Relaxed structures from a DFT study of these cases:
- Ti in place of one Si atom in the top plane of the Co/Si-terminated CoSi(100) surface
- Ti in place of one Si atom 0.6 Å below the Co/Si-terminated CoSi(100) surface
- Ti in place of one Si atom 3.0 Å below the Co/Si-terminated CoSi(100) surface
- Ti in place of one Si atom 4.4 Å below the Co/Si-terminated CoSi(100) surface

They can include metastable forms, forms that only their symmetry keeps from distorting, and reference structures, such as a clean host or a free molecule. Many lattices were held, and may come from another functional. Learned potentials proposed many of the starting structures, and made any amorphous part.

A slab (40 Co, 39 Si and 1 Ti atoms), relaxed in rev-vdW-DF2 with the first 24 atoms held:
80
Lattice="8.833 0 0 0 8.833 0 0 0 23.3" pbc="T T F"
Co 3.776 1.568 5.5
Co 8.193 1.568 5.5
Co 3.776 5.985 5.5
Co 8.193 5.985 5.5
Si 2.903 3.722 5.555
Si 7.319 3.722 5.555
Si 2.903 8.139 5.555
Si 7.319 8.139 5.555
Si 1.514 1.514 6.374
Si 5.93 1.514 6.374
Co 0.64 3.776 6.428
Co 5.056 3.776 6.428
Si 1.514 5.93 6.374
Si 5.93 5.93 6.374
Co 0.64 8.193 6.428
Co 5.056 8.193 6.428
Co 2.848 2.848 7.708
Co 7.265 2.848 7.708
Co 2.848 7.265 7.708
Co 7.265 7.265 7.708
Si 3.722 0.695 7.763
Si 8.139 0.695 7.763
Si 3.722 5.111 7.763
Si 8.139 5.111 7.763
Co 1.576 0.632 8.632
Co 5.992 0.632 8.63
Si 0.689 2.892 8.568
Si 5.104 2.893 8.565
Co 1.576 5.046 8.632
Co 5.993 5.047 8.632
Si 0.687 7.309 8.565
Si 5.104 7.308 8.565
Co 3.777 1.554 9.922
Co 8.196 1.554 9.921
Co 3.775 5.969 9.921
Co 8.195 5.969 9.921
Si 2.901 3.707 9.976
Si 7.324 3.709 9.973
Si 2.903 8.126 9.973
Si 7.321 8.126 9.972
Si 1.512 1.502 10.794
Si 5.931 1.504 10.783
Co 0.644 3.753 10.841
Co 5.056 3.762 10.83
Si 1.513 5.919 10.782
Si 5.929 5.919 10.785
Co 0.643 8.182 10.827
Co 5.06 8.173 10.823
Co 2.838 2.832 12.126
Co 7.259 2.839 12.117
Co 2.838 7.259 12.123
Co 7.25 7.254 12.121
Si 3.725 0.669 12.193
Si 8.145 0.676 12.197
Si 3.72 5.088 12.196
Si 8.137 5.08 12.195
Co 5.992 0.645 12.997
Si 0.713 2.879 13.041
Si 5.117 2.893 12.989
Co 1.567 5.073 13
Co 5.984 5.062 13.013
Si 0.681 7.306 12.977
Si 5.101 7.319 12.996
Co 1.57 0.657 13.059
Co 3.74 1.587 14.303
Co 8.157 1.559 14.324
Co 3.718 5.996 14.313
Co 8.117 5.984 14.305
Si 7.291 3.723 14.548
Si 7.275 8.161 14.548
Si 2.877 3.778 14.567
Si 2.858 8.146 14.565
Si 5.91 1.587 15.149
Co 0.641 3.83 15.089
Co 5.087 3.787 15.107
Co 0.629 8.179 15.082
Co 5.069 8.223 15.1
Si 1.459 6.012 15.157
Si 5.874 6.011 15.164
Ti 1.572 1.587 15.375

A slab (40 Co, 39 Si and 1 Ti atoms), relaxed in rev-vdW-DF2 with the first 24 atoms held:
80
Lattice="8.833 0 0 0 8.833 0 0 0 23.3" pbc="T T F"
Co 3.776 1.568 5.5
Co 8.193 1.568 5.5
Co 3.776 5.985 5.5
Co 8.193 5.985 5.5
Si 2.903 3.722 5.555
Si 7.319 3.722 5.555
Si 2.903 8.139 5.555
Si 7.319 8.139 5.555
Si 1.514 1.514 6.374
Si 5.93 1.514 6.374
Co 0.64 3.776 6.428
Co 5.056 3.776 6.428
Si 1.514 5.93 6.374
Si 5.93 5.93 6.374
Co 0.64 8.193 6.428
Co 5.056 8.193 6.428
Co 2.848 2.848 7.708
Co 7.265 2.848 7.708
Co 2.848 7.265 7.708
Co 7.265 7.265 7.708
Si 3.722 0.695 7.763
Si 8.139 0.695 7.763
Si 3.722 5.111 7.763
Si 8.139 5.111 7.763
Co 1.577 0.632 8.632
Co 5.991 0.634 8.632
Si 0.69 2.893 8.567
Si 5.103 2.893 8.566
Co 1.576 5.046 8.633
Co 5.991 5.048 8.632
Si 0.688 7.311 8.564
Si 5.103 7.307 8.565
Co 3.775 1.556 9.923
Co 8.196 1.557 9.92
Co 3.776 5.964 9.928
Co 8.193 5.973 9.916
Si 2.905 3.71 9.978
Si 7.321 3.71 9.974
Si 2.902 8.124 9.97
Si 7.32 8.128 9.968
Si 1.515 1.505 10.79
Si 5.927 1.507 10.788
Co 0.646 3.757 10.839
Co 5.059 3.76 10.834
Si 1.514 5.926 10.778
Si 5.927 5.92 10.787
Co 0.643 8.181 10.83
Co 5.059 8.175 10.819
Co 2.854 2.837 12.14
Co 7.262 2.841 12.124
Co 2.837 7.255 12.12
Co 7.257 7.264 12.115
Si 3.724 0.659 12.181
Si 8.146 0.678 12.188
Si 3.715 5.076 12.227
Si 8.135 5.102 12.173
Co 1.578 0.64 13.018
Co 5.998 0.651 13.008
Si 0.727 2.893 13.025
Si 5.097 2.904 13.018
Co 1.537 5.097 13.001
Co 5.993 5.072 13.012
Si 0.69 7.32 13.007
Si 5.115 7.326 12.988
Co 3.765 1.504 14.304
Co 8.153 1.558 14.309
Co 3.75 6.022 14.315
Co 8.15 5.978 14.309
Si 7.343 3.728 14.421
Si 7.315 8.152 14.526
Ti 2.892 3.74 14.613
Si 2.881 8.149 14.594
Co 5.18 3.808 15.141
Co 0.672 8.18 15.127
Co 5.112 8.21 15.106
Si 1.482 1.533 15.227
Si 5.911 1.573 15.184
Co 0.65 3.764 15.163
Si 1.48 5.988 15.217
Si 5.915 6.043 15.162

A slab (40 Co, 39 Si and 1 Ti atoms), relaxed in rev-vdW-DF2 with the first 24 atoms held:
80
Lattice="8.833 0 0 0 8.833 0 0 0 23.3" pbc="T T F"
Co 3.776 1.568 5.5
Co 8.193 1.568 5.5
Co 3.776 5.985 5.5
Co 8.193 5.985 5.5
Si 2.903 3.722 5.555
Si 7.319 3.722 5.555
Si 2.903 8.139 5.555
Si 7.319 8.139 5.555
Si 1.514 1.514 6.374
Si 5.93 1.514 6.374
Co 0.64 3.776 6.428
Co 5.056 3.776 6.428
Si 1.514 5.93 6.374
Si 5.93 5.93 6.374
Co 0.64 8.193 6.428
Co 5.056 8.193 6.428
Co 2.848 2.848 7.708
Co 7.265 2.848 7.708
Co 2.848 7.265 7.708
Co 7.265 7.265 7.708
Si 3.722 0.695 7.763
Si 8.139 0.695 7.763
Si 3.722 5.111 7.763
Si 8.139 5.111 7.763
Si 5.104 7.295 8.549
Co 1.574 0.638 8.637
Co 5.994 0.636 8.63
Si 0.687 2.893 8.572
Si 5.104 2.894 8.565
Co 1.573 5.05 8.631
Co 5.992 5.039 8.628
Si 0.692 7.312 8.572
Co 3.758 1.562 9.91
Co 8.192 1.555 9.933
Co 3.768 5.966 9.925
Co 8.194 5.964 9.92
Si 2.888 3.719 9.984
Si 7.309 3.702 9.981
Si 2.91 8.13 9.99
Si 7.342 8.125 9.964
Si 1.518 1.516 10.819
Si 5.917 1.495 10.794
Co 0.628 3.765 10.839
Co 5.042 3.754 10.841
Si 1.5 5.919 10.794
Si 5.935 5.898 10.784
Co 5.12 8.118 10.767
Co 0.645 8.184 10.842
Co 7.233 2.853 12.144
Co 2.818 7.242 12.147
Co 7.254 7.258 12.126
Ti 3.727 0.668 12.222
Si 8.137 0.693 12.202
Co 2.793 2.906 12.18
Si 3.703 5.092 12.21
Si 8.123 5.097 12.202
Co 6.016 0.674 13.03
Si 0.649 2.93 13.038
Si 5.072 2.904 13.031
Co 1.534 5.09 13.042
Co 5.964 5.081 13.022
Si 0.66 7.325 13.021
Si 5.107 7.32 12.986
Co 1.49 0.692 13.078
Co 8.104 1.596 14.35
Co 3.695 6.011 14.322
Co 8.11 6.003 14.328
Co 3.665 1.623 14.423
Si 7.28 3.761 14.547
Si 2.852 8.19 14.533
Si 2.85 3.79 14.588
Si 7.29 8.172 14.553
Co 5.067 3.83 15.129
Co 5.052 8.249 15.08
Si 1.409 1.621 15.236
Si 5.861 1.623 15.21
Co 0.636 3.823 15.158
Si 1.443 6.033 15.192
Si 5.855 6.05 15.168
Co 0.645 8.223 15.15

A slab (40 Co, 39 Si and 1 Ti atoms), relaxed in rev-vdW-DF2 with the first 24 atoms held:
80
Lattice="8.833 0 0 0 8.833 0 0 0 23.3" pbc="T T F"
Co 3.776 1.568 5.5
Co 8.193 1.568 5.5
Co 3.776 5.985 5.5
Co 8.193 5.985 5.5
Si 2.903 3.722 5.555
Si 7.319 3.722 5.555
Si 2.903 8.139 5.555
Si 7.319 8.139 5.555
Si 1.514 1.514 6.374
Si 5.93 1.514 6.374
Co 0.64 3.776 6.428
Co 5.056 3.776 6.428
Si 1.514 5.93 6.374
Si 5.93 5.93 6.374
Co 0.64 8.193 6.428
Co 5.056 8.193 6.428
Co 2.848 2.848 7.708
Co 7.265 2.848 7.708
Co 2.848 7.265 7.708
Co 7.265 7.265 7.708
Si 3.722 0.695 7.763
Si 8.139 0.695 7.763
Si 3.722 5.111 7.763
Si 8.139 5.111 7.763
Co 1.568 0.629 8.624
Co 5.982 0.613 8.593
Si 0.697 2.905 8.566
Si 5.109 2.883 8.584
Co 1.573 5.061 8.636
Co 5.994 5.05 8.639
Si 0.682 7.315 8.569
Si 5.103 7.299 8.559
Co 3.729 1.55 9.905
Co 8.232 1.565 9.928
Co 3.769 5.974 9.92
Co 8.191 5.989 9.935
Si 2.902 3.728 9.98
Si 7.338 3.728 10.004
Si 2.891 8.125 9.977
Si 7.31 8.151 9.985
Si 1.535 1.519 10.798
Ti 5.977 1.555 10.84
Co 0.661 3.785 10.848
Co 5.067 3.806 10.838
Si 1.521 5.944 10.797
Si 5.939 5.95 10.798
Co 5.039 8.141 10.82
Co 0.646 8.193 10.84
Co 2.871 2.865 12.139
Co 2.858 7.276 12.144
Si 3.758 0.695 12.191
Si 8.164 0.713 12.225
Co 7.353 2.944 12.243
Si 3.743 5.122 12.212
Si 8.178 5.15 12.219
Co 7.272 7.292 12.151
Co 1.602 0.681 13.027
Si 0.748 2.928 13.038
Si 5.143 2.929 13.026
Co 1.6 5.105 13.037
Co 6.015 5.105 13.045
Si 5.127 7.334 13.031
Si 0.711 7.352 13.023
Co 6.012 0.673 13.076
Co 3.754 1.589 14.333
Co 3.754 6.006 14.339
Co 8.172 6.023 14.349
Co 8.176 1.599 14.358
Si 2.929 3.762 14.542
Si 2.927 8.181 14.545
Si 7.343 3.782 14.597
Si 7.341 8.183 14.591
Co 0.72 3.825 15.145
Co 5.123 3.812 15.139
Co 0.716 8.24 15.138
Si 1.509 1.618 15.195
Si 5.909 1.617 15.223
Si 1.505 6.043 15.192
Si 5.914 6.03 15.205
Co 5.12 8.225 15.161
